Relaxed structures from a DFT study of Si on W's site at the 1/2⟨111⟩ 71° mixed dislocation in W (Im-3m)

They can include metastable forms and reference structures, such as a clean host or a free molecule. Learned potentials proposed many of the starting structures, and made any amorphous part.

The defect in the dipole's cell (SiW608), relaxed in PBEsol with the first 411 atoms held:
609
Lattice="37.532 0 -0.4553 1.2473 31.2353 0.4388 0 0 8.1959" pbc="T T T"
W 36.922 8.81 -0.157
W 25.342 1.913 -0.13
W 33.29 2.059 -0.055
W 29.279 4.149 -0.1
W 21.42 4.219 -0.142
W 37.208 4.397 -0.07
W 25.363 6.362 -0.116
W 33.159 6.452 -0.11
W 17.566 6.561 -0.118
W 29.231 8.595 -0.12
W 21.526 8.669 -0.101
W 17.797 11.057 -0.054
W 37.399 0.061 0.01
W 13.908 8.953 -0.039
W 6.756 9.249 0.12
W 10.371 11.446 0.058
W 6.653 13.708 0.131
W 2.994 11.273 0.212
W 22.564 31.059 0.244
W 3.523 6.744 0.343
W 30.574 30.956 0.372
W 3.838 2.419 0.469
W 34.691 28.949 0.456
W 7.911 0.322 0.568
W 7.907 4.784 0.565
W 15.943 0.062 0.672
W 20.04 2.066 0.737
W 11.978 2.424 0.666
W 35.546 11.012 0.735
W 27.98 1.911 0.811
W 24.043 4.155 0.781
W 31.907 4.207 0.823
W 16.131 4.413 0.751
W 27.957 6.356 0.797
W 20.171 6.474 0.792
W 35.771 6.537 0.798
W 12.288 6.76 0.789
W 24.091 8.611 0.802
W 31.803 8.641 0.783
W 16.423 8.842 0.838
W 20.313 10.959 0.836
W 35.968 2.169 0.872
W 12.826 11.303 0.92
W 16.62 13.393 0.892
W 16.709 17.959 0.935
W 9.076 9.259 1.008
W 9.16 13.718 0.997
W 12.926 15.843 0.955
W 9.161 18.182 1.005
W 5.337 20.39 1.029
W 12.977 20.359 0.983
W 1.452 22.523 1.033
W 16.852 22.491 0.982
W 9.16 22.655 1.008
W 13.052 24.835 1.013
W 5.264 24.85 1.003
W 1.271 26.945 0.972
W 17.036 26.93 1.043
W 9.16 27.111 1.008
W 5.193 29.272 0.968
W 13.122 29.267 1.047
W 5.451 11.428 1.072
W 1.678 13.475 1.123
W 5.385 15.907 1.051
W 1.591 18.018 1.079
W 21.138 28.942 1.104
W 1.912 8.925 1.174
W 25.244 30.956 1.188
W 2.36 4.516 1.311
W 6.277 6.861 1.318
W 33.258 31.059 1.315
W 2.561 0.18 1.399
W 6.558 2.53 1.437
W 37.383 29.07 1.386
W 10.575 0.283 1.526
W 14.682 2.297 1.61
W 10.719 4.663 1.593
W 22.698 1.971 1.667
W 30.627 1.967 1.747
W 26.66 4.128 1.707
W 18.784 4.309 1.671
W 34.549 4.293 1.742
W 22.768 6.404 1.702
W 30.556 6.389 1.712
W 14.949 6.658 1.708
W 26.66 8.584 1.707
W 18.968 8.748 1.732
W 34.368 8.715 1.682
W 11.452 9.096 1.848
W 15.3 11.17 1.795
W 15.421 15.735 1.838
W 7.911 11.514 1.931
W 11.654 13.638 1.864
W 7.902 15.95 1.929
W 11.69 18.141 1.892
W 15.507 20.279 1.878
W 7.886 20.421 1.924
W 4.017 22.598 1.932
W 11.729 22.629 1.912
W 15.649 24.765 1.923
W 7.863 24.883 1.917
W 3.912 27.032 1.891
W 11.777 27.084 1.933
W 7.839 29.327 1.903
W 4.376 9.074 2.019
W 4.16 13.613 1.998
W 4.102 18.114 1.963
W 15.78 29.173 1.978
W 19.877 31.177 2.043
W 0.517 11.131 2.072
W 27.909 30.916 2.146
W 0.861 6.637 2.158
W 35.952 31.177 2.249
W 5.245 0.282 2.342
W 1.129 2.289 2.257
W 5.096 4.655 2.27
W 9.261 2.533 2.429
W 13.256 0.18 2.469
W 17.369 2.176 2.541
W 9.531 6.867 2.54
W 25.342 1.913 2.602
W 29.279 4.149 2.632
W 21.42 4.219 2.59
W 13.451 4.529 2.555
W 25.363 6.362 2.616
W 33.159 6.452 2.622
W 17.566 6.561 2.614
W 29.231 8.595 2.612
W 21.526 8.669 2.631
W 36.922 8.81 2.575
W 37.399 0.061 2.742
W 33.29 2.059 2.677
W 37.208 4.397 2.662
W 13.908 8.953 2.693
W 17.797 11.057 2.678
W 14.137 13.515 2.74
W 10.371 11.446 2.79
W 10.42 15.925 2.807
W 14.206 18.062 2.78
W 6.628 18.173 2.849
W 10.435 20.409 2.82
W 6.588 22.644 2.835
W 14.294 22.57 2.815
W 2.66 24.786 2.824
W 10.456 24.877 2.831
W 6.541 27.09 2.815
W 2.529 29.18 2.769
W 10.478 29.326 2.844
W 6.756 9.249 2.852
W 2.994 11.273 2.944
W 6.653 13.708 2.863
W 2.88 15.809 2.904
W 2.798 20.323 2.869
W 14.401 27.02 2.856
W 18.451 29.062 2.905
W 22.564 31.059 2.976
W 3.523 6.744 3.075
W 30.574 30.956 3.104
W 3.838 2.419 3.201
W 34.69 28.949 3.188
W 7.911 0.322 3.3
W 7.907 4.784 3.297
W 15.943 0.062 3.404
W 11.978 2.424 3.398
W 27.98 1.911 3.543
W 20.04 2.066 3.469
W 24.043 4.155 3.513
W 16.131 4.413 3.483
W 27.957 6.356 3.529
W 20.171 6.474 3.524
W 35.771 6.537 3.53
W 12.288 6.76 3.521
W 24.091 8.611 3.534
W 31.803 8.641 3.515
W 35.546 11.012 3.467
W 35.968 2.169 3.604
W 31.907 4.207 3.555
W 16.423 8.842 3.57
W 20.313 10.959 3.568
W 16.62 13.393 3.624
W 9.076 9.259 3.741
W 12.826 11.303 3.652
W 9.16 13.718 3.729
W 12.926 15.843 3.687
W 16.709 17.959 3.667
W 9.161 18.182 3.737
W 12.977 20.359 3.715
W 16.852 22.491 3.714
W 9.16 22.655 3.74
W 13.052 24.835 3.745
W 5.264 24.85 3.735
W 1.271 26.945 3.704
W 9.16 27.111 3.74
W 5.193 29.272 3.7
W 5.451 11.428 3.804
W 5.385 15.907 3.783
W 1.591 18.018 3.811
W 5.337 20.39 3.761
W 1.452 22.523 3.765
W 17.036 26.93 3.775
W 21.138 28.942 3.835
W 13.122 29.267 3.779
W 1.912 8.925 3.906
W 1.678 13.475 3.855
W 25.244 30.956 3.92
W 2.36 4.516 4.043
W 6.277 6.861 4.05
W 33.258 31.059 4.047
W 2.561 0.18 4.131
W 37.383 29.07 4.118
W 6.558 2.53 4.169
W 10.576 0.283 4.258
W 14.682 2.297 4.342
W 10.719 4.663 4.325
W 22.698 1.971 4.399
W 26.66 4.128 4.439
W 18.784 4.309 4.403
W 22.768 6.404 4.434
W 30.556 6.389 4.444
W 14.949 6.658 4.44
W 26.66 8.584 4.439
W 34.368 8.715 4.414
W 30.627 1.967 4.479
W 34.549 4.293 4.474
W 18.968 8.748 4.464
W 15.3 11.17 4.526
W 11.452 9.096 4.58
W 11.655 13.638 4.596
W 15.421 15.735 4.57
W 11.69 18.141 4.624
W 15.507 20.279 4.61
W 11.729 22.629 4.644
W 7.863 24.883 4.649
W 3.912 27.032 4.623
W 7.839 29.327 4.635
W 7.911 11.514 4.663
W 4.16 13.613 4.73
W 7.902 15.95 4.661
W 4.102 18.114 4.695
W 7.886 20.421 4.656
W 4.017 22.598 4.664
W 15.649 24.765 4.655
W 11.777 27.084 4.665
W 15.78 29.173 4.71
W 4.376 9.074 4.751
W 0.517 11.131 4.804
W 19.877 31.177 4.775
W 0.861 6.637 4.89
W 27.908 30.916 4.878
W 1.129 2.289 4.989
W 5.096 4.655 5.002
W 35.952 31.177 4.981
W 5.245 0.282 5.074
W 13.256 0.18 5.201
W 9.261 2.533 5.161
W 25.342 1.913 5.334
W 17.369 2.176 5.273
W 21.42 4.219 5.322
W 13.451 4.529 5.287
W 25.363 6.362 5.348
W 17.566 6.561 5.346
W 9.53 6.866 5.272
W 29.231 8.595 5.344
W 36.922 8.81 5.307
W 33.29 2.059 5.409
W 29.279 4.149 5.364
W 37.207 4.397 5.394
W 33.159 6.452 5.354
W 21.526 8.669 5.363
W 13.908 8.953 5.425
W 17.797 11.057 5.41
W 37.399 0.061 5.474
W 10.371 11.446 5.522
W 14.137 13.515 5.472
W 10.42 15.925 5.539
W 14.206 18.062 5.511
W 14.294 22.57 5.547
W 6.541 27.09 5.547
W 2.529 29.18 5.501
W 6.756 9.249 5.584
W 6.653 13.708 5.595
W 2.88 15.809 5.636
W 6.628 18.173 5.581
W 2.798 20.323 5.601
W 10.435 20.409 5.552
W 6.588 22.644 5.567
W 2.66 24.786 5.556
W 10.456 24.877 5.563
W 14.401 27.02 5.588
W 18.451 29.062 5.637
W 10.478 29.326 5.576
W 2.994 11.273 5.676
W 22.564 31.059 5.708
W 3.523 6.744 5.807
W 30.574 30.956 5.836
W 3.838 2.419 5.933
W 34.69 28.949 5.92
W 7.911 0.322 6.032
W 7.907 4.784 6.029
W 15.943 0.062 6.136
W 11.978 2.424 6.13
W 20.04 2.066 6.201
W 24.043 4.155 6.245
W 16.131 4.413 6.215
W 31.803 8.641 6.246
W 35.546 11.012 6.199
W 27.98 1.911 6.275
W 35.968 2.169 6.336
W 31.907 4.207 6.287
W 27.957 6.356 6.261
W 20.171 6.474 6.256
W 35.771 6.537 6.262
W 12.288 6.76 6.253
W 24.091 8.611 6.266
W 16.423 8.842 6.302
W 20.313 10.959 6.3
W 12.826 11.303 6.384
W 16.62 13.393 6.356
W 12.926 15.843 6.419
W 16.709 17.959 6.399
W 12.977 20.359 6.447
W 16.852 22.491 6.446
W 1.271 26.945 6.436
W 5.193 29.272 6.432
W 9.076 9.26 6.472
W 5.451 11.428 6.536
W 9.16 13.718 6.46
W 5.385 15.907 6.515
W 1.591 18.018 6.543
W 9.161 18.182 6.469
W 5.337 20.39 6.493
W 1.452 22.523 6.497
W 9.16 22.655 6.472
W 13.052 24.835 6.477
W 5.264 24.85 6.467
W 17.036 26.93 6.507
W 9.16 27.111 6.472
W 13.122 29.267 6.511
W 1.912 8.925 6.638
W 1.678 13.475 6.587
W 21.138 28.942 6.567
W 25.244 30.956 6.652
W 2.36 4.516 6.775
W 6.277 6.861 6.782
W 33.258 31.059 6.779
W 2.561 0.18 6.863
W 6.558 2.53 6.901
W 37.383 29.07 6.85
W 10.575 0.283 6.99
W 22.698 1.971 7.132
W 14.682 2.297 7.074
W 18.784 4.309 7.135
W 10.719 4.663 7.057
W 34.368 8.715 7.146
W 30.627 1.967 7.211
W 26.66 4.128 7.171
W 34.549 4.293 7.206
W 22.768 6.404 7.166
W 30.556 6.389 7.176
W 14.949 6.658 7.172
W 26.66 8.584 7.171
W 18.968 8.748 7.196
W 11.452 9.096 7.312
W 15.3 11.17 7.259
W 11.654 13.638 7.328
W 15.421 15.735 7.302
W 15.507 20.279 7.342
W 7.911 11.514 7.395
W 7.902 15.95 7.393
W 4.102 18.114 7.427
W 11.69 18.141 7.356
W 7.886 20.421 7.388
W 4.017 22.598 7.396
W 11.729 22.629 7.376
W 15.649 24.765 7.387
W 7.863 24.883 7.381
W 3.912 27.032 7.355
W 11.777 27.084 7.397
W 15.78 29.173 7.442
W 7.839 29.327 7.367
W 4.376 9.074 7.483
W 0.517 11.131 7.536
W 4.16 13.613 7.462
W 19.877 31.177 7.507
W 0.861 6.637 7.622
W 27.909 30.916 7.61
W 1.129 2.289 7.721
W 5.096 4.655 7.734
W 35.952 31.177 7.713
W 5.245 0.282 7.806
W 13.256 0.18 7.933
W 9.261 2.532 7.893
W 17.369 2.176 8.005
W 13.451 4.529 8.019
W 9.531 6.866 8.004
W 14.137 13.515 8.204
W 14.206 18.062 8.244
W 2.529 29.18 8.234
W 10.42 15.925 8.271
W 6.628 18.173 8.313
W 2.798 20.323 8.333
W 10.435 20.409 8.284
W 6.588 22.644 8.299
W 14.294 22.57 8.279
W 2.66 24.786 8.288
W 10.456 24.877 8.295
W 14.401 27.02 8.32
W 6.541 27.09 8.279
W 10.478 29.326 8.308
W 2.88 15.809 8.368
W 18.451 29.062 8.369
W 33.022 10.916 -0.154
W 36.724 13.342 -0.214
W 25.385 10.832 -0.106
W 29.191 13.07 -0.135
W 21.615 13.179 -0.065
W 26.285 24.361 0.169
W 22.37 26.709 0.158
W 26.56 28.703 0.285
W 30.721 26.579 0.447
W 35.297 20.108 0.645
W 34.958 24.601 0.557
W 31.716 13.129 0.749
W 35.43 15.555 0.689
W 31.653 17.63 0.718
W 31.434 22.162 0.696
W 27.934 10.82 0.79
W 24.132 13.103 0.823
W 27.919 15.292 0.785
W 24.173 17.605 0.848
Si 27.91 19.714 0.783
W 20.402 15.506 0.875
W 20.528 20.07 0.917
W 24.381 22.141 0.864
W 20.872 24.58 1.004
W 25.104 26.572 1.117
W 29.26 28.705 1.278
W 29.545 24.367 1.399
W 33.459 26.722 1.404
W 37.805 20.227 1.524
W 33.901 22.311 1.542
W 37.58 24.7 1.461
W 34.228 13.222 1.635
W 37.919 15.685 1.57
W 34.136 17.767 1.592
W 30.357 19.805 1.642
W 22.843 10.88 1.73
W 30.483 10.85 1.684
W 26.659 13.061 1.709
W 30.434 15.333 1.665
W 26.666 17.521 1.718
W 26.752 21.963 1.698
W 19.112 13.28 1.779
W 22.898 15.399 1.758
W 19.203 17.848 1.821
W 23.003 19.938 1.794
W 19.401 22.396 1.875
W 23.532 24.477 1.921
W 19.69 26.825 1.962
W 23.843 28.814 2.047
W 27.913 26.446 2.148
W 31.98 28.819 2.246
W 36.144 26.841 2.33
W 36.428 22.428 2.417
W 32.295 24.493 2.373
W 36.725 13.342 2.518
W 32.937 15.433 2.542
W 36.625 17.898 2.473
W 32.814 19.967 2.502
W 25.385 10.831 2.626
W 33.021 10.918 2.577
W 29.191 13.069 2.597
W 25.404 15.32 2.638
W 29.158 17.551 2.573
W 25.475 19.79 2.64
W 29.056 21.968 2.589
W 21.615 13.179 2.666
W 17.911 15.62 2.722
W 21.689 17.726 2.704
W 18.026 20.183 2.768
W 21.918 22.286 2.752
W 18.255 24.678 2.831
W 26.282 24.36 2.896
W 22.371 26.71 2.89
W 26.56 28.703 3.016
W 30.721 26.58 3.179
W 34.957 24.601 3.289
W 35.43 15.556 3.422
W 35.3 20.108 3.376
W 31.434 22.17 3.43
W 27.934 10.821 3.522
W 31.716 13.128 3.482
W 27.919 15.29 3.518
W 31.657 17.626 3.451
W 27.91 19.722 3.525
W 24.131 13.1 3.555
W 20.402 15.506 3.608
W 24.17 17.604 3.582
W 20.526 20.07 3.649
W 24.375 22.144 3.594
W 20.874 24.58 3.737
W 25.102 26.574 3.851
W 29.26 28.706 4.01
W 29.549 24.363 4.127
W 33.459 26.722 4.135
W 37.58 24.701 4.193
W 37.919 15.685 4.301
W 34.137 17.768 4.323
W 37.802 20.226 4.256
W 33.901 22.311 4.272
W 30.482 10.849 4.416
W 26.658 13.062 4.44
W 34.229 13.222 4.366
W 30.43 15.341 4.392
W 26.662 17.521 4.447
W 30.367 19.814 4.371
W 26.75 21.979 4.43
W 22.844 10.882 4.462
W 19.112 13.28 4.51
W 22.899 15.399 4.489
W 23.009 19.938 4.521
W 19.202 17.847 4.552
W 19.399 22.397 4.606
W 23.535 24.477 4.652
W 19.69 26.826 4.694
W 23.843 28.813 4.779
W 27.912 26.444 4.881
W 31.98 28.818 4.979
W 36.429 22.428 5.15
W 32.294 24.493 5.107
W 36.144 26.841 5.062
W 36.626 17.898 5.206
W 32.812 19.967 5.239
W 33.021 10.917 5.309
W 29.192 13.071 5.33
W 36.725 13.342 5.251
W 32.935 15.433 5.275
W 29.166 17.53 5.316
W 29.061 21.99 5.333
W 25.386 10.83 5.359
W 21.614 13.178 5.399
W 25.406 15.324 5.374
W 21.689 17.729 5.437
W 25.453 19.796 5.391
W 17.912 15.62 5.455
W 18.028 20.182 5.5
W 21.92 22.284 5.484
W 26.282 24.357 5.638
W 18.255 24.677 5.563
W 22.369 26.709 5.622
W 26.561 28.704 5.748
W 30.723 26.582 5.909
W 34.957 24.601 6.02
W 35.298 20.108 6.108
W 31.717 13.126 6.213
W 27.917 15.29 6.248
W 35.429 15.556 6.153
W 31.657 17.629 6.18
W 27.91 19.721 6.236
W 31.439 22.165 6.162
W 27.934 10.821 6.253
W 24.131 13.101 6.286
W 20.402 15.506 6.339
W 24.17 17.601 6.311
W 24.381 22.149 6.327
W 20.525 20.07 6.381
W 20.873 24.58 6.468
W 25.103 26.573 6.582
W 29.26 28.705 6.742
W 29.548 24.367 6.868
W 37.58 24.701 6.925
W 33.458 26.722 6.868
W 37.92 15.685 7.034
W 37.804 20.227 6.988
W 33.903 22.313 7.005
W 30.483 10.849 7.149
W 34.228 13.222 7.099
W 30.432 15.337 7.128
W 34.138 17.765 7.056
W 30.345 19.808 7.121
W 22.844 10.882 7.195
W 26.659 13.06 7.173
W 19.112 13.28 7.243
W 22.897 15.399 7.222
W 26.67 17.541 7.19
W 26.755 21.957 7.174
W 19.203 17.847 7.285
W 23.008 19.938 7.258
W 19.4 22.396 7.339
W 23.533 24.478 7.387
W 19.689 26.826 7.426
W 23.843 28.814 7.512
W 27.911 26.446 7.613
W 31.98 28.819 7.711
W 32.296 24.492 7.838
W 36.144 26.841 7.794
W 36.624 17.898 7.937
W 36.427 22.428 7.881
W 32.936 15.433 8.006
W 29.161 17.53 8.045
W 32.818 19.967 7.966
W 25.402 15.316 8.101
W 25.463 19.788 8.119
W 29.06 21.975 8.065
W 17.912 15.62 8.187
W 21.69 17.728 8.168
W 18.024 20.183 8.232
W 21.921 22.284 8.215
W 18.255 24.677 8.295
